Relaxed surfaces of Ni3Sn (Pm-3m)

Miller indices refer to the conventional cell with roughly a = 3.7 Å. A slab's termination, or an adsorbate's site, needn't be the most stable one. Unless it was free, the lattice is the bulk crystal's, which may come from another functional.

A (111) slab (12 Ni and 4 Sn atoms), relaxed in RPBE:
16
Lattice="5.3294 0 0 2.6647 4.6154 0 0 0 20.8072" pbc="T T F"
Sn 0 0 6.921
Ni 2.665 0.04 7.256
Ni 1.367 2.288 7.256
Ni 3.963 2.288 7.256
Ni 1.304 0.753 9.304
Ni 4.025 0.753 9.304
Ni 2.665 3.109 9.304
Sn 5.329 3.077 9.362
Sn 2.665 1.538 11.445
Ni 5.329 1.506 11.503
Ni 3.969 3.862 11.503
Ni 6.69 3.862 11.503
Ni 4.031 2.327 13.551
Ni 6.628 2.327 13.551
Ni 5.329 4.576 13.551
Sn 0 0 13.886

A (111) slab with CO added as an adsorbate (1 C, 12 Ni, 1 O and 4 Sn atoms), relaxed in RPBE with the first 8 atoms held:
18
Lattice="5.3294 0 0 2.6647 4.6154 0 0 0 20.8072" pbc="T T F"
Sn 0 0 5.671
Ni 2.665 0.04 6.006
Ni 1.367 2.288 6.006
Ni 3.963 2.288 6.006
Ni 1.304 0.753 8.054
Ni 4.025 0.753 8.054
Ni 2.665 3.109 8.054
Sn 5.329 3.077 8.112
Sn 2.664 1.538 10.178
Ni 5.329 1.525 10.268
Ni 3.985 3.852 10.268
Ni 6.672 3.852 10.268
Ni 2.663 0.026 12.418
Ni 1.354 2.293 12.418
Ni 3.973 2.293 12.419
Sn 7.993 4.615 12.504
C 2.663 1.537 13.697
O 2.663 1.538 14.889

A (111) slab with CO added as an adsorbate (1 C, 12 Ni, 1 O and 4 Sn atoms), relaxed in RPBE with the first 8 atoms held:
18
Lattice="5.3294 0 0 2.6647 4.6154 0 0 0 20.8072" pbc="T T F"
Sn 0 0 5.671
Ni 2.665 0.04 6.006
Ni 1.367 2.288 6.006
Ni 3.963 2.288 6.006
Ni 1.304 0.753 8.054
Ni 4.025 0.753 8.054
Ni 2.665 3.109 8.054
Sn 5.329 3.077 8.112
Sn 2.666 1.538 10.24
Ni 5.331 1.51 10.238
Ni 3.974 3.859 10.239
Ni 6.689 3.86 10.237
Ni 4.055 2.336 12.436
Ni 6.612 2.337 12.435
Ni 5.334 4.551 12.434
Sn 2.669 4.612 12.561
C 5.337 3.074 13.74
O 5.333 3.075 14.931

A (111) slab (21 Ni and 7 Sn atoms), relaxed in r2SCAN:
28
Lattice="5.2159 0 0 2.608 4.5171 0 0 0 27.0564" pbc="T T F"
Sn 5.216 3.011 6.921
Ni 1.265 0.73 7.253
Ni 3.951 0.73 7.253
Ni 2.608 3.056 7.253
Sn 2.608 1.506 9.295
Ni 5.216 1.535 9.261
Ni 3.938 3.749 9.261
Ni 6.494 3.749 9.261
Sn 0 0 11.38
Ni 3.914 2.26 11.404
Ni 6.518 2.26 11.404
Ni 5.216 4.515 11.404
Ni 1.304 0.753 13.528
Ni 3.912 0.753 13.528
Ni 2.608 3.011 13.528
Sn 5.216 3.011 13.528
Sn 2.608 1.506 15.676
Ni 5.216 1.508 15.653
Ni 3.914 3.763 15.653
Ni 6.518 3.763 15.653
Sn 0 0 17.761
Ni 3.938 2.273 17.795
Ni 6.494 2.273 17.795
Ni 5.216 4.487 17.795
Ni 1.343 0.775 19.803
Ni 3.873 0.775 19.803
Ni 2.608 2.967 19.803
Sn 5.216 3.011 20.135

A (221) slab (54 Ni and 18 Sn atoms), relaxed in r2SCAN:
72
Lattice="5.2159 0 0 0 15.6478 0 0 0 25.3447" pbc="T T F"
Ni 1.202 1.07 7.39
Ni 4.014 1.07 7.39
Sn 2.608 14.57 7.544
Sn 0 6.924 7.703
Ni 2.608 6.923 7.921
Ni 0 14.674 7.886
Ni 1.252 4.826 8.504
Ni 3.964 4.826 8.504
Ni 1.332 12.57 8.51
Ni 3.884 12.57 8.51
Sn 2.608 2.674 8.782
Sn 0 10.402 8.796
Ni 0 2.647 8.928
Ni 2.608 10.471 9.071
Ni 1.351 0.4 9.623
Ni 3.865 0.4 9.623
Ni 1.275 8.288 9.568
Ni 3.94 8.288 9.568
Ni 2.608 13.906 10.213
Ni 0 6.125 10.257
Sn 2.608 6.122 10.286
Sn 0 13.904 10.273
Ni 1.315 3.899 10.81
Ni 3.901 3.899 10.81
Ni 1.288 11.701 10.844
Ni 3.928 11.701 10.844
Sn 0 1.732 11.395
Ni 2.608 1.761 11.378
Ni 0 9.563 11.416
Sn 2.608 9.535 11.457
Ni 1.291 7.406 12.091
Ni 3.925 7.406 12.091
Ni 1.311 15.23 12.062
Ni 3.905 15.23 12.062
Sn 0 5.216 12.672
Ni 2.608 5.216 12.672
Ni 0 13.04 12.672
Sn 2.608 13.04 12.672
Ni 1.291 3.026 13.254
Ni 3.925 3.026 13.254
Ni 1.311 10.85 13.283
Ni 3.905 10.85 13.283
Ni 0 0.869 13.929
Sn 2.608 0.897 13.888
Sn 0 8.7 13.95
Ni 2.608 8.671 13.967
Ni 1.315 6.533 14.534
Ni 3.901 6.533 14.534
Ni 1.288 14.379 14.501
Ni 3.928 14.379 14.501
Ni 0 4.306 15.088
Sn 2.608 4.31 15.059
Sn 0 12.176 15.071
Ni 2.608 12.174 15.131
Ni 1.351 10.032 15.722
Ni 3.865 10.032 15.722
Ni 1.275 2.144 15.777
Ni 3.94 2.144 15.777
Ni 2.608 15.608 16.274
Ni 0 7.785 16.417
Sn 0 0.03 16.548
Sn 2.608 7.758 16.563
Ni 1.252 5.606 16.84
Ni 3.964 5.606 16.84
Ni 1.332 13.51 16.835
Ni 3.884 13.51 16.835
Ni 2.608 3.509 17.424
Ni 0 11.405 17.459
Sn 0 3.507 17.641
Sn 2.608 11.509 17.801
Ni 1.202 9.362 17.955
Ni 4.014 9.362 17.955

A (110) slab (36 Ni and 12 Sn atoms), relaxed in r2SCAN:
48
Lattice="5.2159 0 0 0 7.3764 0 0 0 29.9278" pbc="T T F"
Ni 1.398 5.532 7.45
Ni 3.818 5.532 7.45
Sn 0 0.1 8.325
Sn 0 3.588 8.325
Ni 2.608 3.707 8.534
Ni 2.608 7.357 8.534
Ni 1.294 1.844 9.718
Ni 3.922 1.844 9.718
Ni 1.266 5.532 9.799
Ni 3.95 5.532 9.799
Ni 0 0.005 11.022
Ni 0 3.683 11.022
Sn 2.608 0.009 11.069
Sn 2.608 3.679 11.069
Ni 1.297 1.844 12.353
Ni 3.919 1.844 12.353
Ni 1.303 5.532 12.354
Ni 3.913 5.532 12.354
Sn 0 0.002 13.655
Ni 2.608 0.005 13.666
Sn 0 3.686 13.655
Ni 2.608 3.684 13.666
Ni 1.305 1.844 14.969
Ni 3.911 1.844 14.969
Ni 1.303 5.532 14.959
Ni 3.913 5.532 14.959
Ni 0 3.693 16.262
Sn 2.608 3.691 16.273
Ni 0 7.372 16.262
Sn 2.608 7.374 16.273
Ni 1.305 1.844 17.574
Ni 3.911 1.844 17.574
Ni 1.311 5.532 17.575
Ni 3.905 5.532 17.575
Sn 0 3.698 18.859
Ni 2.608 3.693 18.906
Sn 0 7.367 18.859
Ni 2.608 7.371 18.906
Ni 1.342 1.844 20.129
Ni 3.874 1.844 20.129
Ni 1.314 5.532 20.21
Ni 3.902 5.532 20.21
Ni 0 0.019 21.394
Ni 0 3.669 21.394
Sn 2.608 3.788 21.603
Sn 2.608 7.277 21.603
Ni 1.21 1.844 22.478
Ni 4.006 1.844 22.478

A (211) slab (42 Ni and 14 Sn atoms), relaxed in r2SCAN:
56
Lattice="5.2159 0 0 0 12.7764 0 0 0 24.82" pbc="T T F"
Ni 1.257 0.103 7.409
Ni 3.959 0.103 7.409
Sn 0 2.297 7.675
Sn 0 8.677 7.83
Ni 2.608 2.18 8.046
Ni 2.608 8.791 8.179
Ni 1.332 4.21 8.721
Ni 3.884 4.21 8.721
Ni 1.283 10.746 8.668
Ni 3.933 10.746 8.668
Sn 2.608 6.38 9.15
Ni 0 6.445 9.375
Sn 2.608 0.02 9.508
Ni 0 0.055 9.49
Ni 1.276 2.139 10.162
Ni 3.94 2.139 10.162
Ni 1.282 8.49 10.158
Ni 3.934 8.49 10.158
Sn 0 4.288 10.888
Ni 2.608 4.289 10.89
Sn 0 10.637 10.933
Ni 2.608 10.62 10.922
Ni 1.327 6.402 11.594
Ni 3.889 6.402 11.594
Ni 1.301 12.759 11.709
Ni 3.915 12.759 11.709
Ni 0 2.129 12.41
Sn 2.608 2.129 12.41
Ni 0 8.518 12.41
Sn 2.608 8.518 12.41
Ni 1.301 4.276 13.111
Ni 3.915 4.276 13.111
Ni 1.327 10.633 13.226
Ni 3.889 10.633 13.226
Sn 0 6.398 13.887
Ni 2.608 6.415 13.898
Sn 0 12.747 13.932
Ni 2.608 12.746 13.93
Ni 1.276 2.119 14.658
Ni 3.94 2.119 14.658
Ni 1.282 8.545 14.662
Ni 3.934 8.545 14.662
Ni 0 4.204 15.33
Sn 2.608 4.239 15.312
Ni 0 10.59 15.445
Sn 2.608 10.655 15.67
Ni 1.332 0.049 16.099
Ni 3.884 0.049 16.099
Ni 1.283 6.289 16.152
Ni 3.933 6.289 16.152
Ni 2.608 8.244 16.641
Ni 2.608 2.079 16.774
Sn 0 8.358 16.99
Sn 0 1.962 17.145
Ni 1.257 4.156 17.411
Ni 3.959 4.156 17.411
